Relaxed structures: I41/amd Zr9S2(001) on C2/m TaAs2(20-1)

2 cells of Zr9S2(001) on 8 of TaAs2(20-1), with [1-10] along [102]; the film is strained by −1.5% and −1.7% in the plane and +1.4% along its normal. The learned potential PET-MAD placed the film on the substrate, for up to three pairs of terminations. DFT then relaxed up to 6 Å on each side of the interface, with the rest of the substrate held and the rest of the film rigid, and the same atoms of each slab alone.

The interface (96 As, 24 S, 48 Ta and 108 Zr atoms), relaxed in r2SCAN+rVV10:
276
Lattice="0 13.6029 0 -13.6245 0 0 0 0 40.32" pbc="T T F"
As -10.217 6.137 6.785
As -6.811 6.137 6.785
As -3.405 6.137 6.785
As 0.001 6.137 6.785
As -11.921 12.938 6.785
As -8.514 12.938 6.785
As -5.108 12.938 6.785
As -1.702 12.938 6.785
As -10.217 2.377 6.989
As -6.811 2.377 6.989
As -3.405 2.377 6.989
As 0.001 2.377 6.989
As -11.92 9.179 6.989
As -8.514 9.179 6.989
As -5.108 9.179 6.989
As -1.702 9.179 6.989
Ta -11.924 4.26 7.671
Ta -8.518 4.26 7.671
Ta -5.112 4.26 7.671
Ta -1.706 4.26 7.671
Ta -10.221 11.062 7.671
Ta -6.815 11.062 7.671
Ta -3.409 11.062 7.671
Ta -0.003 11.062 7.671
Ta -10.219 0.27 8.704
Ta -6.813 0.27 8.704
Ta -3.407 0.27 8.704
Ta 0 0.27 8.704
Ta -11.922 7.072 8.704
Ta -8.516 7.072 8.704
Ta -5.11 7.072 8.704
Ta -1.703 7.072 8.704
As -11.923 2.209 9.307
As -8.517 2.209 9.307
As -5.111 2.209 9.307
As -1.705 2.209 9.307
As -10.22 9.011 9.307
As -6.814 9.011 9.307
As -3.408 9.011 9.307
As -0.002 9.011 9.307
As -10.217 5.11 9.568
As -6.811 5.11 9.568
As -3.405 5.11 9.568
As 0.001 5.11 9.568
As -11.92 11.911 9.568
As -8.514 11.911 9.568
As -5.108 11.911 9.568
As -1.702 11.911 9.568
As -10.218 0.003 11.43
As -6.812 0.003 11.43
As -3.406 0.003 11.43
As 0 0.003 11.43
As -11.921 6.805 11.43
As -8.515 6.805 11.43
As -5.109 6.805 11.43
As -1.703 6.805 11.43
As -11.921 2.894 11.65
As -8.515 2.894 11.65
As -5.109 2.894 11.65
As -1.703 2.894 11.65
As -10.218 9.696 11.65
As -6.812 9.696 11.65
As -3.406 9.696 11.65
As 0 9.696 11.65
Ta -10.218 4.845 12.25
Ta -6.812 4.845 12.25
Ta -3.406 4.845 12.25
Ta 0 4.845 12.25
Ta -11.921 11.646 12.25
Ta -8.515 11.646 12.25
Ta -5.109 11.646 12.25
Ta -1.703 11.646 12.25
Ta -11.921 0.843 13.352
Ta -8.515 0.843 13.352
Ta -5.109 0.843 13.352
Ta -1.703 0.843 13.352
Ta -10.218 7.644 13.352
Ta -6.812 7.644 13.352
Ta -3.406 7.644 13.352
Ta 0 7.644 13.352
As -10.218 2.794 13.953
As -6.812 2.794 13.953
As -3.406 2.794 13.953
As 0 2.794 13.953
As -11.921 9.595 13.953
As -8.515 9.595 13.953
As -5.109 9.595 13.953
As -1.703 9.595 13.953
As -11.928 5.685 14.166
As -8.523 5.69 14.171
As -5.104 5.684 14.151
As -1.699 5.708 14.163
As -13.609 12.49 14.169
As -10.213 12.501 14.181
As -6.819 12.509 14.165
As -3.408 12.493 14.158
As -5.099 0.549 16.009
As -1.638 0.514 15.992
As -10.239 7.314 16.032
As -6.821 7.339 16.024
As -11.895 0.583 16.084
As -8.52 0.607 16.096
As -0.029 7.335 16.053
As -3.425 7.36 16.054
As -10.254 3.43 16.327
As -3.305 3.44 16.3
As -6.81 3.475 16.278
As -1.728 10.244 16.328
As -11.875 10.273 16.267
As -8.464 10.279 16.333
As -0.048 3.432 16.36
As -5.184 10.241 16.398
Ta -5.035 5.363 16.821
Ta -1.7 5.42 16.85
Ta -3.453 12.177 16.833
Ta -6.845 12.255 16.832
Ta -11.979 5.357 16.869
Ta -8.584 5.378 16.885
Ta -13.546 12.173 16.853
Ta -10.202 12.248 16.895
Ta -3.334 1.327 17.842
Ta -11.988 8.212 17.908
Ta -8.519 8.16 17.898
Ta -0.009 1.371 18.011
Ta -6.749 1.455 17.989
Ta -5.13 8.088 17.985
Ta -1.766 8.155 18.015
Ta -10.182 1.425 18.1
As -4.952 3.313 18.638
As -6.721 6.166 18.644
As -10.217 10.229 18.611
As -1.664 12.965 18.575
As -10.45 6.245 18.729
As -0.124 9.98 18.73
As -5.218 13.001 18.708
As -3.396 6.18 18.826
As -11.921 3.285 18.906
As -8.453 3.267 18.919
As -0.106 6.102 18.861
As -8.422 13.006 18.941
As -11.896 13.149 18.899
As -3.641 9.755 19.235
As -1.657 2.44 19.968
As -7.392 9.155 20.248
Zr -8.562 5.881 20.412
Zr -10.322 8.343 20.415
Zr -3.367 12.189 20.368
Zr -4.447 1.367 20.513
Zr -12.184 10.847 20.695
Zr -0.335 13.384 20.816
Zr -6.475 3.726 20.864
Zr -13.391 7.803 20.858
Zr -3.537 4.353 20.992
Zr -1.627 10.03 21.018
Zr -7.819 1.029 21.07
Zr -5.717 6.792 21.093
Zr -9.912 3.179 21.185
Zr -2.86 7.414 21.155
Zr -9.24 11.232 21.212
Zr -6.368 12.09 21.207
Zr -10.805 0.313 21.361
Zr -12.856 2.495 21.368
Zr -0.638 4.823 21.735
Zr -5.048 9.669 21.743
Zr -10.863 6.095 22.43
Zr -2.003 1.515 22.614
Zr -8.532 8.223 22.69
Zr -3.935 12.989 23.003
Zr -11.621 9.084 23.135
Zr -4.968 2.418 23.205
Zr -7.783 5.257 23.22
S -6.417 0.216 23.304
S -13.092 0.642 23.274
S -13.207 6.867 23.316
Zr -0.898 11.975 23.283
S -2.658 3.878 23.387
S -3.071 10.503 23.353
S -10.002 3.891 23.548
S -6.221 7.473 23.489
S -9.438 10.527 23.55
Zr -11.54 12.101 23.727
Zr -4.761 5.351 23.811
Zr -7.934 2.317 23.872
Zr -1.001 9.009 23.86
Zr -10.962 1.652 24.422
Zr -8.518 12.794 24.392
Zr -1.711 5.993 24.537
Zr -4.075 8.406 24.543
Zr -0.486 2.79 24.806
Zr -12.185 4.808 24.841
Zr -7.251 9.624 24.903
Zr -5.343 11.568 24.886
Zr -2.907 0.392 25.663
Zr -9.72 7.194 25.663
Zr -5.848 0.887 25.863
Zr -3.373 3.297 25.861
Zr -9.255 4.288 25.861
Zr -6.779 6.699 25.862
Zr -12.66 7.689 25.863
Zr -10.185 10.098 25.861
Zr -2.443 11.089 25.861
Zr -13.591 13.5 25.862
Zr -6.316 3.796 26.058
Zr -13.128 10.597 26.058
Zr -8.729 1.405 26.874
Zr -3.905 6.182 26.87
Zr -1.916 8.207 26.874
Zr -10.717 12.983 26.87
Zr -11.956 2.625 27.19
Zr -0.675 4.958 27.192
Zr -5.144 9.427 27.19
Zr -7.487 11.759 27.192
Zr -1.389 1.879 27.955
Zr -11.237 5.708 27.95
Zr -8.201 8.681 27.955
Zr -4.425 12.509 27.95
S -12.834 0.381 28.294
S -6.61 0.4 28.293
S -9.732 3.497 28.293
S -2.899 4.09 28.295
S -13.422 7.202 28.293
S -6.021 7.182 28.294
S -2.92 10.299 28.293
S -9.712 10.891 28.295
Zr -4.398 1.909 28.635
Zr -8.233 5.678 28.638
Zr -11.21 8.71 28.635
Zr -1.421 12.479 28.638
Zr -7.488 2.629 29.388
Zr -5.143 4.958 29.386
Zr -0.676 9.431 29.388
Zr -11.955 11.759 29.386
Zr -10.711 1.38 29.752
Zr -1.914 6.21 29.757
Zr -3.898 8.181 29.752
Zr -8.727 13.012 29.757
Zr -5.859 0.009 30.769
Zr -2.908 0.398 30.848
Zr -13.58 0.779 30.767
Zr -2.51 3.344 30.769
Zr -13.126 3.791 30.779
Zr -10.113 4.249 30.77
Zr -12.672 6.811 30.769
Zr -9.72 7.199 30.848
Zr -6.768 7.581 30.767
Zr -9.323 10.145 30.769
Zr -6.313 10.593 30.779
Zr -3.301 11.05 30.77
Zr -5.35 2.833 31.674
Zr -7.279 4.759 31.68
Zr -12.162 9.634 31.674
Zr -0.467 11.56 31.68
Zr -8.423 1.688 32.048
Zr -4.203 5.9 32.045
Zr -1.611 8.49 32.048
Zr -11.015 12.701 32.045
Zr -11.425 2.09 32.688
Zr -1.208 5.496 32.689
Zr -4.613 8.891 32.688
Zr -8.02 12.297 32.689
Zr -0.848 2.45 33.305
Zr -11.779 5.142 33.303
Zr -7.661 9.252 33.305
Zr -4.967 11.943 33.303
S -13.085 0.199 33.355
S -6.359 0.585 33.361
S -9.534 3.749 33.358
S -3.096 3.84 33.36
S -6.273 7 33.355
S -13.171 7.386 33.361
S -9.908 10.641 33.36
S -2.722 10.551 33.358
Zr -3.879 1.365 33.574
Zr -8.762 6.234 33.572
Zr -10.691 8.166 33.574
Zr -1.95 13.035 33.572

The strained slab of I41/amd Zr9S2(001) alone (24 S and 108 Zr atoms), relaxed in r2SCAN+rVV10:
132
Lattice="0 13.6029 0 -13.6245 0 0 0 0 26.88" pbc="T T F"
Zr -4.106 1.665 6.737
Zr -8.436 5.987 6.737
Zr -10.92 8.465 6.737
Zr -1.624 12.791 6.737
Zr -6.273 3.825 7.507
Zr -13.086 10.627 7.509
Zr -12.606 0.008 7.562
Zr -6.739 0.836 7.556
Zr -9.267 3.359 7.559
Zr -3.283 4.303 7.563
Zr -5.794 6.81 7.561
Zr -13.552 7.637 7.557
Zr -2.456 10.165 7.557
Zr -10.094 11.101 7.561
Zr -9.673 0.426 8.341
Zr -2.863 7.232 8.341
Zr -1.682 1.607 8.661
Zr -12.132 2.874 8.675
Zr -0.413 4.777 8.675
Zr -10.863 6.045 8.662
Zr -8.494 8.407 8.659
Zr -5.319 9.675 8.675
Zr -7.226 11.579 8.676
Zr -4.05 12.848 8.662
Zr -4.717 2.272 9.663
Zr -7.828 5.379 9.663
Zr -11.529 9.072 9.663
Zr -1.016 12.181 9.664
S -6.265 0.135 9.998
S -13.093 0.715 9.998
S -9.977 3.838 9.999
S -2.569 3.812 9.999
S -13.077 6.936 9.999
S -6.281 7.516 9.997
S -9.381 10.613 9.998
S -3.165 10.64 9.998
Zr -7.792 2.317 10.29
Zr -4.755 5.333 10.293
Zr -0.98 9.118 10.29
Zr -11.567 12.134 10.292
Zr -10.874 1.618 11.093
Zr -1.672 6.032 11.094
Zr -4.063 8.419 11.094
Zr -8.484 12.833 11.095
Zr -0.477 2.799 11.396
Zr -12.069 4.851 11.397
Zr -7.29 9.6 11.396
Zr -5.257 11.652 11.396
Zr -2.866 0.424 12.243
Zr -9.679 7.226 12.243
Zr -5.807 0.919 12.442
Zr -3.332 3.329 12.44
Zr -9.214 4.32 12.44
Zr -6.738 6.731 12.441
Zr -12.62 7.72 12.442
Zr -10.144 10.13 12.44
Zr -2.402 11.121 12.44
Zr -13.55 13.532 12.441
Zr -6.275 3.828 12.637
Zr -13.087 10.629 12.637
Zr -3.864 6.214 13.45
Zr -10.677 13.015 13.45
Zr -8.688 1.437 13.453
Zr -1.875 8.239 13.453
Zr -11.916 2.657 13.77
Zr -0.634 4.989 13.771
Zr -5.103 9.459 13.77
Zr -7.446 11.791 13.771
Zr -1.348 1.911 14.534
Zr -11.196 5.74 14.53
Zr -8.16 8.712 14.534
Zr -4.384 12.541 14.53
S -12.793 0.413 14.873
S -6.569 0.432 14.873
S -9.691 3.529 14.873
S -2.859 4.122 14.874
S -13.381 7.234 14.873
S -5.981 7.214 14.873
S -2.879 10.331 14.873
S -9.671 10.923 14.874
Zr -4.357 1.94 15.214
Zr -8.193 5.71 15.217
Zr -11.169 8.742 15.214
Zr -1.38 12.511 15.217
Zr -7.447 2.661 15.967
Zr -5.102 4.99 15.965
Zr -0.635 9.463 15.967
Zr -11.914 11.791 15.965
Zr -10.67 1.411 16.331
Zr -1.874 6.242 16.337
Zr -3.857 8.213 16.331
Zr -8.686 13.044 16.337
Zr -5.819 0.041 17.349
Zr -13.539 0.811 17.347
Zr -2.47 3.376 17.349
Zr -10.073 4.28 17.349
Zr -12.631 6.843 17.349
Zr -6.727 7.613 17.347
Zr -9.282 10.177 17.349
Zr -3.26 11.082 17.349
Zr -2.867 0.43 17.428
Zr -13.085 3.823 17.358
Zr -9.68 7.231 17.428
Zr -6.272 10.624 17.358
Zr -5.309 2.865 18.253
Zr -7.238 4.79 18.259
Zr -12.122 9.666 18.253
Zr -0.426 11.592 18.259
Zr -8.383 1.72 18.628
Zr -4.162 5.932 18.625
Zr -1.57 8.522 18.628
Zr -10.974 12.733 18.625
Zr -11.384 2.121 19.267
Zr -1.167 5.528 19.268
Zr -4.572 8.923 19.267
Zr -7.979 12.329 19.268
S -13.045 0.23 19.935
S -6.318 0.617 19.94
Zr -0.808 2.482 19.884
S -9.494 3.781 19.937
S -3.055 3.872 19.939
Zr -11.739 5.174 19.882
S -6.232 7.032 19.935
S -13.13 7.418 19.94
Zr -7.62 9.284 19.884
S -2.681 10.583 19.937
S -9.867 10.673 19.939
Zr -4.926 11.975 19.882
Zr -3.838 1.397 20.153
Zr -8.722 6.266 20.152
Zr -10.65 8.198 20.153
Zr -1.909 13.067 20.152

The interface (96 As, 24 S, 48 Ta and 108 Zr atoms), relaxed in r2SCAN+rVV10:
276
Lattice="0 13.6029 0 -13.6245 0 0 0 0 40.96" pbc="T T F"
As -10.217 6.137 6.612
As -6.811 6.137 6.612
As -3.405 6.137 6.612
As 0.001 6.137 6.612
As -11.921 12.938 6.612
As -8.514 12.938 6.612
As -5.108 12.938 6.612
As -1.702 12.938 6.612
As -10.217 2.377 6.816
As -6.811 2.377 6.816
As -3.405 2.377 6.816
As 0.001 2.377 6.816
As -11.92 9.179 6.816
As -8.514 9.179 6.816
As -5.108 9.179 6.816
As -1.702 9.179 6.816
Ta -11.924 4.26 7.498
Ta -8.518 4.26 7.498
Ta -5.112 4.26 7.498
Ta -1.706 4.26 7.498
Ta -10.221 11.062 7.498
Ta -6.815 11.062 7.498
Ta -3.409 11.062 7.498
Ta -0.003 11.062 7.498
Ta -10.219 0.27 8.53
Ta -6.813 0.27 8.53
Ta -3.407 0.27 8.53
Ta 0 0.27 8.53
Ta -11.922 7.072 8.53
Ta -8.516 7.072 8.53
Ta -5.11 7.072 8.53
Ta -1.703 7.072 8.53
As -11.923 2.209 9.133
As -8.517 2.209 9.133
As -5.111 2.209 9.133
As -1.705 2.209 9.133
As -10.22 9.011 9.133
As -6.814 9.011 9.133
As -3.408 9.011 9.133
As -0.002 9.011 9.133
As -10.217 5.11 9.395
As -6.811 5.11 9.395
As -3.405 5.11 9.395
As 0.001 5.11 9.395
As -11.92 11.911 9.395
As -8.514 11.911 9.395
As -5.108 11.911 9.395
As -1.702 11.911 9.395
As -10.218 0.003 11.256
As -6.812 0.003 11.256
As -3.406 0.003 11.256
As 0 0.003 11.256
As -11.921 6.805 11.256
As -8.515 6.805 11.256
As -5.109 6.805 11.256
As -1.703 6.805 11.256
As -11.921 2.894 11.476
As -8.515 2.894 11.476
As -5.109 2.894 11.476
As -1.703 2.894 11.476
As -10.218 9.696 11.476
As -6.812 9.696 11.476
As -3.406 9.696 11.476
As 0 9.696 11.476
Ta -10.218 4.845 12.076
Ta -6.812 4.845 12.076
Ta -3.406 4.845 12.076
Ta 0 4.845 12.076
Ta -11.921 11.646 12.076
Ta -8.515 11.646 12.076
Ta -5.109 11.646 12.076
Ta -1.703 11.646 12.076
Ta -11.921 0.843 13.179
Ta -8.515 0.843 13.179
Ta -5.109 0.843 13.179
Ta -1.703 0.843 13.179
Ta -10.218 7.644 13.179
Ta -6.812 7.644 13.179
Ta -3.406 7.644 13.179
Ta 0 7.644 13.179
As -10.218 2.794 13.779
As -6.812 2.794 13.779
As -3.406 2.794 13.779
As 0 2.794 13.779
As -11.921 9.595 13.779
As -8.515 9.595 13.779
As -5.109 9.595 13.779
As -1.703 9.595 13.779
As -11.928 5.69 14.002
As -8.517 5.7 13.99
As -5.111 5.679 13.991
As -1.701 5.7 14.003
As -13.619 12.491 13.998
As -10.217 12.498 14.009
As -6.812 12.476 13.97
As -3.406 12.506 13.985
As -5.155 0.541 15.828
As -1.676 0.569 15.843
As -10.229 7.369 15.839
As -8.52 0.54 15.874
As -11.911 0.551 15.909
As -6.788 7.318 15.88
As -3.397 7.344 15.905
As -0.022 7.374 15.859
As -3.357 3.511 16.142
As -11.919 10.287 16.083
As -8.484 10.254 16.099
As -10.217 3.439 16.176
As -6.892 3.405 16.163
As -0.056 3.472 16.197
As -4.989 10.185 16.191
As -1.7 10.268 16.181
Ta -6.764 12.164 16.625
Ta -3.4 12.25 16.645
Ta -5.176 5.334 16.691
Ta -11.979 5.419 16.697
Ta -8.562 5.413 16.662
Ta -1.694 5.487 16.738
Ta -13.566 12.215 16.713
Ta -10.215 12.202 16.736
Ta -3.433 1.397 17.644
Ta -11.902 8.241 17.692
Ta -10.155 1.341 17.843
Ta -6.869 1.317 17.82
Ta -0.072 1.365 17.793
Ta -5.044 7.997 17.85
Ta -8.483 8.197 17.757
Ta -1.733 8.272 17.876
As -6.563 9.989 18.377
As -11.819 3.259 18.475
As -10.24 6.268 18.516
As -5.103 12.964 18.523
As -5.358 3.322 18.624
As -6.91 6.098 18.613
As -10.227 10.033 18.579
As -13.526 10.224 18.568
As -8.406 12.899 18.557
As -1.689 12.924 18.589
As -3.467 6 18.672
As -0.001 6.521 18.677
As -11.91 13.217 18.828
As -1.899 2.348 19.557
Zr -0.118 4.237 19.846
As -9.06 2.23 20.108
As -2.861 9.057 20.09
Zr -8.21 10.432 20.318
Zr -3.832 0.7 20.37
Zr -10.237 8.015 20.508
Zr -11.439 11.098 20.833
Zr -0.541 0.3 20.936
Zr -3.84 3.884 20.859
Zr -7.215 4.101 20.854
Zr -7.332 7.328 20.941
Zr -0.807 10.695 21.183
Zr -10.988 0.562 21.334
Zr -4.266 7.055 21.263
S -9.37 5.699 21.415
S -12.617 8.71 21.352
S -5.687 2.04 21.5
S -12.731 2.488 21.512
S -1.958 5.507 21.455
S -6.002 9.444 21.473
S -9.062 12.451 21.516
S -2.704 12.445 21.581
Zr -7.927 1.036 22.34
Zr -10.462 3.521 22.255
Zr -1.223 7.78 22.327
Zr -3.738 10.246 22.375
Zr -11.665 6.59 22.798
Zr -6.906 11.464 22.938
Zr -0.085 4.47 22.972
Zr -4.758 13.532 23.03
Zr -5.895 5.623 23.565
Zr -9.233 9.07 23.597
Zr -12.689 12.331 23.622
Zr -2.385 2.223 23.738
Zr -12.192 9.498 23.741
Zr -13.037 1.598 23.844
Zr -5.309 2.849 23.83
Zr -2.956 5.209 23.8
Zr -8.717 6.129 23.797
Zr -6.283 8.494 23.819
Zr -9.828 11.987 23.826
Zr -1.849 12.929 23.852
Zr -10.169 1.289 24.735
Zr -3.408 8.048 24.74
Zr -1.433 10.023 24.743
Zr -8.204 3.258 24.75
Zr -7.033 0.054 25.11
Zr -11.415 4.443 25.061
Zr -0.195 6.831 25.071
Zr -4.65 11.252 25.132
Zr -3.936 0.755 25.877
Zr -0.9 3.728 25.881
Zr -10.748 7.557 25.877
Zr -7.712 10.53 25.881
S -12.344 2.23 26.22
S -6.12 2.249 26.219
S -9.242 5.346 26.219
S -2.41 5.939 26.221
S -5.532 9.031 26.22
S -12.932 9.051 26.219
S -2.43 12.148 26.219
S -9.222 12.74 26.221
Zr -0.932 0.725 26.564
Zr -3.908 3.758 26.561
Zr -7.744 7.527 26.564
Zr -10.721 10.559 26.561
Zr -11.468 0.009 27.32
Zr -6.995 4.473 27.323
Zr -4.656 6.811 27.32
Zr -0.183 11.275 27.323
Zr -8.215 1.251 27.643
Zr -10.243 3.233 27.642
Zr -1.403 8.053 27.643
Zr -3.431 10.035 27.642
Zr -12.637 5.645 28.459
Zr -5.824 12.446 28.459
Zr -5.328 1.78 28.653
Zr -13.13 2.708 28.654
Zr -1.921 5.178 28.652
Zr -9.728 6.106 28.652
Zr -12.141 8.581 28.653
Zr -6.317 9.51 28.654
Zr -8.733 11.98 28.652
Zr -2.916 12.908 28.652
Zr -2.416 2.243 28.852
Zr -9.229 9.044 28.852
Zr -4.787 4.622 29.721
Zr -6.864 6.664 29.722
Zr -11.599 11.423 29.721
Zr -0.051 13.466 29.722
Zr -10.419 1.06 29.991
Zr -8.043 3.426 29.99
Zr -3.607 7.861 29.991
Zr -1.231 10.227 29.99
Zr -7.327 0.348 30.811
Zr -11.137 4.132 30.811
Zr -0.515 7.149 30.811
Zr -4.325 10.934 30.811
S -12.662 1.922 31.104
S -5.801 2.558 31.1
S -2.728 5.627 31.103
S -8.925 5.657 31.105
S -5.85 8.723 31.104
S -12.614 9.359 31.1
S -9.54 12.428 31.103
S -2.113 12.458 31.105
Zr -4.189 0.473 31.388
Zr -0.649 4.007 31.391
Zr -11.001 7.275 31.388
Zr -7.461 10.809 31.391
Zr -6.779 4.688 32.433
Zr -4.872 6.591 32.435
Zr -13.592 11.49 32.433
Zr -11.684 13.393 32.435
Zr -1.23 1.049 32.483
Zr -3.608 3.432 32.472
Zr -8.043 7.85 32.483
Zr -10.42 10.233 32.472
Zr -9.223 2.241 32.74
Zr -2.411 9.043 32.74
Zr -12.639 5.644 33.449
Zr -5.826 12.446 33.449
Zr -6.337 1.795 33.507
Zr -12.121 2.694 33.51
Zr -9.691 5.119 33.512
Zr -1.963 6.154 33.514
Zr -13.149 8.597 33.507
Zr -5.309 9.496 33.51
Zr -2.878 11.92 33.512
Zr -8.775 12.956 33.514
Zr -3.681 0.986 34.368
Zr -1.163 3.497 34.368
Zr -10.494 7.788 34.368
Zr -7.976 10.299 34.368

The strained slab of I41/amd Zr9S2(001) alone (24 S and 108 Zr atoms), relaxed in r2SCAN+rVV10:
132
Lattice="0 13.6029 0 -13.6245 0 0 0 0 26.88" pbc="T T F"
Zr -3.392 1.258 6.623
Zr -1.452 3.193 6.623
Zr -10.204 8.06 6.622
Zr -8.264 9.994 6.623
Zr -0.306 0.112 6.99
S -5.851 2.031 6.974
S -12.618 2.42 6.974
Zr -4.538 4.339 6.99
S -9.429 5.604 6.974
S -2.227 5.648 6.974
Zr -7.118 6.913 6.989
S -12.663 8.832 6.974
S -5.806 9.221 6.974
Zr -11.35 11.141 6.99
S -9.04 12.45 6.974
S -2.617 12.405 6.974
Zr -10.923 0.538 7.604
Zr -7.545 3.913 7.604
Zr -4.111 7.34 7.604
Zr -0.733 10.714 7.604
Zr -7.933 0.927 8.264
Zr -10.535 3.524 8.264
Zr -1.121 7.729 8.264
Zr -3.723 10.325 8.264
Zr -13.607 4.658 8.575
Zr -11.674 6.594 8.574
Zr -6.795 11.459 8.575
Zr -4.862 13.396 8.574
Zr -2.422 2.226 9.381
Zr -9.234 9.028 9.381
Zr -13.084 1.827 9.546
Zr -5.385 2.623 9.545
Zr -2.811 5.183 9.546
Zr -5.828 5.626 9.538
Zr -8.845 6.07 9.546
Zr -6.272 8.629 9.546
Zr -12.197 9.424 9.545
Zr -9.623 11.985 9.546
Zr -12.64 12.427 9.538
Zr -2.033 12.871 9.546
Zr -10.231 1.227 10.573
Zr -8.237 3.224 10.573
Zr -3.419 8.029 10.573
Zr -1.424 10.026 10.573
Zr -11.471 4.453 10.897
Zr -0.186 6.798 10.896
Zr -4.659 11.255 10.897
Zr -6.998 13.6 10.896
Zr -3.939 0.74 11.662
Zr -0.903 3.712 11.666
Zr -10.751 7.541 11.662
Zr -7.715 10.514 11.666
S -12.347 2.214 12.005
S -6.123 2.233 12.004
S -9.245 5.33 12.004
S -2.413 5.923 12.006
S -12.936 9.035 12.004
S -5.535 9.015 12.005
S -2.433 12.132 12.004
S -9.226 12.724 12.006
Zr -0.935 0.709 12.349
Zr -3.912 3.742 12.346
Zr -7.747 7.511 12.349
Zr -10.724 10.543 12.346
Zr -6.998 4.458 13.108
Zr -4.659 6.795 13.105
Zr -0.186 11.259 13.108
Zr -11.471 13.596 13.105
Zr -8.218 1.235 13.428
Zr -10.247 3.218 13.427
Zr -1.406 8.037 13.428
Zr -3.434 10.019 13.427
Zr -12.64 5.629 14.244
Zr -5.827 12.431 14.244
Zr -5.332 1.764 14.438
Zr -13.133 2.692 14.439
Zr -1.924 5.162 14.437
Zr -9.731 6.09 14.438
Zr -12.144 8.565 14.438
Zr -6.321 9.494 14.439
Zr -8.736 11.964 14.437
Zr -2.919 12.892 14.438
Zr -2.42 2.227 14.637
Zr -9.232 9.028 14.637
Zr -4.79 4.606 15.506
Zr -6.867 6.648 15.507
Zr -11.602 11.407 15.506
Zr -0.055 13.45 15.507
Zr -10.423 1.044 15.776
Zr -8.046 3.41 15.775
Zr -3.61 7.845 15.776
Zr -1.234 10.211 15.775
Zr -7.33 0.332 16.596
Zr -11.141 4.116 16.596
Zr -0.518 7.134 16.596
Zr -4.328 10.918 16.596
S -12.665 1.906 16.889
S -5.805 2.542 16.885
S -8.929 5.641 16.89
S -2.731 5.611 16.888
S -5.853 8.707 16.889
S -12.617 9.343 16.885
S -9.543 12.412 16.888
S -2.116 12.442 16.89
Zr -4.192 0.458 17.173
Zr -0.652 3.991 17.176
Zr -11.004 7.259 17.173
Zr -7.464 10.793 17.176
Zr -6.782 4.672 18.218
Zr -4.875 6.576 18.22
Zr -13.595 11.474 18.218
Zr -11.687 13.377 18.22
Zr -1.234 1.033 18.268
Zr -3.611 3.416 18.257
Zr -8.046 7.834 18.268
Zr -10.423 10.217 18.257
Zr -9.226 2.225 18.525
Zr -2.414 9.027 18.525
Zr -12.642 5.628 19.234
Zr -5.83 12.43 19.234
Zr -6.34 1.779 19.292
Zr -12.125 2.678 19.295
Zr -9.694 5.103 19.297
Zr -1.966 6.138 19.299
Zr -13.153 8.581 19.292
Zr -5.312 9.48 19.295
Zr -2.881 11.904 19.297
Zr -8.778 12.94 19.299
Zr -3.684 0.97 20.153
Zr -1.167 3.481 20.153
Zr -10.497 7.772 20.153
Zr -7.979 10.283 20.153
